Relaxed surfaces of Ba3SrSb2O9 (P63/m)

Miller indices refer to the conventional cell with roughly a = 6.1 Å, c = 15.3 Å. A slab's termination, or an adsorbate's site, needn't be the most stable one. Unless it was free, the lattice is the bulk crystal's, which may come from another functional.

A (0001) slab (12 Ba, 36 O, 8 Sb and 4 Sr atoms), relaxed in r2SCAN with the first 22 atoms held:
60
Lattice="6.1217 0 0 0 10.6031 0 0 0 31.002" pbc="T T F"
Sb 0 3.534 13.132
Sb 3.061 8.836 13.132
Ba 3.061 1.767 13.994
Ba 0 7.069 13.994
O 5.74 1.901 14.081
O 1.606 4.021 14.081
O 4.898 4.682 14.081
O 2.679 7.202 14.081
O 4.667 9.322 14.081
O 1.837 9.983 14.081
Sr 0 0 15.501
Sr 3.061 5.302 15.501
O 4.285 0.62 16.921
O 1.455 1.281 16.921
O 3.443 3.401 16.921
O 1.224 5.921 16.921
O 4.516 6.583 16.921
O 0.382 8.702 16.921
Ba 0 3.534 17.008
Ba 3.061 8.836 17.008
Sb 3.061 1.767 17.87
Sb 0 7.069 17.87
Sr 0.065 10.543 8.098
O 2.002 10.146 9.218
O 4.812 9.238 9.324
O 5.755 1.763 9.351
O 1.578 4.057 9.387
O 4.747 4.558 9.433
O 2.6 7.232 9.364
Ba 0.016 6.832 9.697
Ba 3.062 1.982 9.816
Sb 6.098 3.485 10.233
Sb 3.098 8.856 10.209
Ba 3.057 5.33 11.49
O 1.147 2.509 11.713
O 4.694 2.957 11.731
O 0.257 5.014 11.719
O 4.217 7.854 11.697
O 1.621 8.414 11.689
O 3.385 10.338 11.667
Ba 6.111 10.597 11.824
Ba 3.071 5.308 19.178
O 2.804 0.288 19.283
O 4.489 2.345 19.271
O 1.914 2.793 19.289
O 5.797 5.567 19.335
O 1.439 7.491 19.313
O 4.966 8.051 19.305
Ba 0.004 10.574 19.512
Sb 3.085 1.816 20.769
Sb 6.084 7.049 20.793
Ba 6.12 3.32 21.186
Ba 3.045 9.072 21.305
O 4.436 0.744 21.569
O 1.483 1.244 21.615
O 0.461 8.673 21.638
O 3.428 3.538 21.651
O 4.371 6.667 21.678
O 1.059 5.758 21.784
Sr 2.996 5.362 22.904

A (0001) slab (6 Ba, 18 O, 4 Sb and 2 Sr atoms), relaxed in r2SCAN with the first 10 atoms held:
30
Lattice="6.1217 0 0 -3.0609 5.3015 0 0 0 29.5707" pbc="T T F"
O -0.382 1.901 13.121
O 1.606 4.021 13.121
O -1.224 4.682 13.121
Ba 3.061 1.767 13.208
Sb 0 3.534 14.07
Ba 0 0 15.501
O 1.143 2.529 15.501
O -1.442 3.047 15.501
O 0.299 5.027 15.501
Sb 0 3.534 16.932
Ba 0 0 7.951
O 2.624 0.155 8.111
O 4.675 2.195 8.111
O 1.883 2.951 8.111
Sb 3.061 1.767 9.153
Ba 0 3.534 10.048
O 4.29 0.684 10.275
O 1.508 1.244 10.275
O 3.385 3.374 10.275
Sr 0 0 11.694
Ba 3.061 1.767 17.864
O -0.353 1.911 17.929
O 1.583 4.041 17.929
O -1.23 4.652 17.929
Sr 0 0 19.441
Ba 0 3.534 20.328
O 4.125 0.538 20.638
O 1.464 1.46 20.638
O 3.593 3.304 20.638
Sb 3.061 1.767 21.678

A (10-14) slab (24 Ba, 72 O, 16 Sb and 8 Sr atoms), relaxed in r2SCAN with the first 44 atoms held:
120
Lattice="6.1217 0 0 0 26.0922 0 0 0 28.097" pbc="T T F"
O 4.667 6.989 12.096
O 5.823 15.603 12.344
Ba 3.061 19.589 12.309
Sb 0 0.064 12.37
Ba 3.061 2.334 12.504
Sr 0 8.857 12.504
Ba 3.061 15.38 12.504
O 0.382 19.531 12.457
Sr 0 21.903 12.504
Sb 0 17.65 12.638
O 5.74 24.275 12.551
O 0.299 2.111 12.664
Ba 3.061 24.218 12.7
O 1.455 10.726 12.912
Ba 0 5.106 13.338
O 2.679 5.266 13.331
O 4.285 10.188 13.297
Sb 3.061 11.674 13.4
O 4.516 17.808 13.692
O 4.679 0.501 13.818
O 1.917 13.325 13.978
O 1.837 22.227 14.019
O 1.143 0.081 14.119
O 1.224 17.271 14.078
O 4.503 12.904 14.279
O 4.667 21.689 14.405
Sb 0 1.732 14.697
O 4.898 3.217 14.8
O 0.382 8.14 14.766
Ba 3.061 8.299 14.759
O 1.606 2.68 15.185
O 2.762 11.294 15.433
Ba 0 15.28 15.397
O 3.443 15.222 15.546
Sb 3.061 21.847 15.459
Sr 3.061 4.548 15.593
Ba 0 11.071 15.593
Sr 3.061 17.594 15.593
O 2.679 19.967 15.64
Ba 0 24.117 15.593
Sb 3.061 13.342 15.727
Ba 0 19.909 15.788
O 3.36 23.894 15.753
O 4.516 6.417 16.001
O 0.782 8.976 7.845
O 5.08 4.373 8.349
O 0.689 0.061 8.434
O 4.425 11.269 8.477
O 4.692 21.688 8.5
O 0.394 17.001 8.626
Sb 6.028 10.338 8.762
Ba 2.998 17.321 9.01
Sr 2.903 0 9.206
O 2.968 2.514 9.264
Ba 0.108 6.684 9.317
Sr 3.044 13.166 9.311
Sb 3.533 4.312 9.418
Ba 6.01 24.02 9.356
Ba 0.153 2.115 9.464
O 1.187 11.499 9.542
Ba 0.003 19.762 9.484
O 2.869 19.817 9.51
O 3.147 23.779 9.514
O 3.493 6.34 9.568
Sb 3.164 21.827 9.65
O 4.489 15.043 9.832
O 5.476 9.253 10.232
O 1.329 14.608 10.208
Sb 6.12 16.022 10.229
O 1.291 21.905 10.26
Ba 2.956 9.646 10.489
O 1.829 4.719 10.582
O 4.954 17.624 10.914
O 4.808 0.385 10.976
O 4.368 4.384 11.206
O 1.446 17.228 11.215
O 1.65 0.02 11.359
O 4.032 21.761 11.36
Sb 3.078 6.042 11.603
O 1.787 7.472 11.622
O 3.436 12.384 11.611
Ba 0.05 12.86 11.823
Ba 3.011 0.545 16.274
O 5.746 1.022 16.486
O 1.274 5.933 16.475
Sb 6.105 7.364 16.493
O 1.411 13.385 16.738
O 5.15 17.737 16.737
O 4.815 9.021 16.891
O 1.615 22.269 16.882
O 4.374 13.021 17.121
O 4.229 21.874 17.183
O 1.232 8.686 17.515
Ba 0.105 3.759 17.607
O 1.77 17.593 17.837
O 3.706 4.152 17.865
Sb 3.062 23.476 17.868
O 1.732 24.889 17.889
O 4.693 24.454 18.265
Sb 6.019 17.671 18.447
O 5.69 7.065 18.529
O 1.874 1.907 18.555
Ba 2.908 11.29 18.633
O 6.035 15.718 18.583
O 0.192 19.681 18.587
Ba 3.058 19.735 18.613
Sb 5.649 9.093 18.679
Ba 3.172 15.478 18.741
Sr 0.017 0.24 18.786
Ba 2.953 6.721 18.78
O 0.093 10.891 18.833
Sr 0.158 13.405 18.891
Ba 0.062 22.176 19.087
Sb 3.154 3.067 19.335
O 2.666 22.497 19.471
O 4.758 2.137 19.62
O 4.49 17.81 19.597
O 4.103 9.032 19.748
O 2.372 13.345 19.663
O 2.278 4.43 20.252

A (10-11) slab (18 Ba, 54 O, 12 Sb and 6 Sr atoms), relaxed in r2SCAN with the first 39 atoms held:
90
Lattice="6.1217 0 0 3.0609 16.0999 0 0 0 31.4935" pbc="T T F"
O 4.204 9.853 12.107
O 1.224 4.294 12.191
Ba 3.061 15.196 12.906
O 6.503 15.069 13.003
Sr 3.061 5.431 13.244
O 2.679 11.893 13.484
Ba 6.122 11.767 13.582
O 4.898 6.568 14.297
O 1.917 1.01 14.38
Ba 6.122 3.426 14.416
Ba 3.061 9.02 14.495
O 3.443 3.465 14.571
O 6.421 8.93 14.754
O 4.503 0.84 14.869
O 1.606 6.35 14.921
Sb 6.122 15.427 14.858
O 4.516 14.371 15.005
O 7.346 14.153 15.629
Sb 6.122 7.086 15.693
Sr 3.061 12.608 15.747
Sb 3.061 2.03 15.801
O 4.898 11.063 15.864
O 7.727 10.846 16.489
O 1.455 2.766 16.573
O 4.679 8.277 16.624
Sb 6.122 9.789 16.635
O 2.762 0.187 16.739
O 5.74 5.652 16.923
Ba 6.122 0.097 16.998
Ba 3.061 5.691 17.077
O 7.265 8.107 17.113
O 4.285 2.549 17.197
Ba 6.122 13.45 17.912
O 3.443 13.323 18.009
Sr 6.122 3.686 18.25
O 5.74 10.148 18.49
Ba 3.061 10.021 18.588
O 1.837 4.822 19.302
O 8.039 15.364 19.386
O 0.582 0.651 8.054
Ba 2.993 1.412 8.159
O 4.995 2.783 9.357
Ba 2.972 5.776 9.563
O 7.671 8.216 9.636
O 6.561 5.384 9.729
Ba 6.017 10.276 9.749
Sb 6.109 1.069 9.818
O 3.242 10.672 9.832
O 1.473 2.626 9.878
O 4.473 8.049 9.877
O 4.383 0.158 9.954
Sb 6.121 3.819 10.727
Sr 6.077 14.374 10.697
Sb 2.963 8.869 10.765
O 4.289 16.018 10.776
O 7.767 12.821 11.05
O 4.514 4.586 11.54
O 4.628 12.649 11.538
Sb 3.005 11.608 11.604
O 5.785 1.994 11.709
Ba 6.09 7.157 11.771
O 7.703 10.043 11.787
Ba 3.045 1.926 11.944
O 2.718 7.394 12.019
Ba 3.031 1.701 19.286
Ba 6.115 7.265 19.347
O 6.271 1.902 19.835
O 4.667 4.706 19.845
O 3.293 7.218 19.857
Sb 3.128 13.717 19.866
O 4.505 15.467 19.873
O 7.675 12.615 20.114
O 4.63 12.677 20.483
Sb 3.066 5.354 20.714
Sr 6.126 10.823 20.705
Sb 6.074 0.329 20.934
O 7.804 9.156 20.942
O 4.699 9.073 21.552
Ba 6.223 14.474 21.581
O 4.329 0.858 21.68
Ba 6.209 3.903 21.679
O 1.535 6.32 21.666
Sb 3.062 8.055 21.739
O 2.854 14.586 21.711
O 2.806 3.727 21.787
O 4.216 6.319 22.115
O 1.06 1.064 22.361
Sr 2.979 1.945 23.156
Ba 6.209 7.822 23.235
O 2.549 8.325 23.548

A (10-10) slab (12 Ba, 36 O, 8 Sb and 4 Sr atoms), relaxed in r2SCAN with the first 26 atoms held:
60
Lattice="6.1217 0 0 0 15.202 0 0 0 26.4031" pbc="T T F"
O 2.679 9.021 11.301
O 2.679 13.782 11.301
Sb 0 2.369 11.434
Sb 0 5.232 11.434
Ba 0 9.108 11.434
Ba 0 13.695 11.434
O 4.516 1.42 11.921
O 4.516 6.181 11.921
O 1.224 1.42 12.582
O 1.224 6.181 12.582
O 5.823 3.801 12.927
Sr 3.061 0 13.202
Ba 3.061 3.801 13.202
Sr 3.061 7.601 13.202
Ba 3.061 11.402 13.202
O 0.299 11.402 13.476
O 4.898 9.021 13.821
O 4.898 13.782 13.821
O 1.606 9.021 14.483
O 1.606 13.782 14.483
Ba 0 1.507 14.969
Ba 0 6.094 14.969
Sb 0 9.97 14.969
Sb 0 12.833 14.969
O 3.443 1.42 15.102
O 3.443 6.181 15.102
Sr 6.003 7.634 8.044
O 3.222 11.286 8.189
Ba 0.041 11.892 8.19
O 1.282 9.221 8.69
O 1.72 13.755 8.693
O 4.114 8.489 8.934
O 4.635 13.72 9.218
Sb 2.899 9.878 9.584
Ba 2.923 0.914 9.71
Sb 3.038 12.754 9.661
O 0.374 6.349 9.845
O 0.444 1.31 9.915
Ba 3.021 5.958 9.973
O 1.613 11.402 10.306
O 4.971 3.876 10.474
O 4.261 11.203 10.536
O 1.472 3.896 10.971
O 4.649 11.497 15.432
O 1.861 3.602 15.867
O 1.151 11.477 15.929
O 4.508 3.801 16.097
Ba 3.101 13.559 16.43
O 5.678 8.911 16.488
O 5.748 13.95 16.558
Sb 3.083 5.153 16.742
Ba 3.199 8.515 16.693
Sb 3.223 2.277 16.819
O 1.487 6.119 17.185
O 2.008 0.888 17.469
O 4.84 1.62 17.713
O 4.402 6.154 17.71
O 2.899 3.685 18.214
Ba 6.08 4.291 18.213
Sr 0.118 0.033 18.359
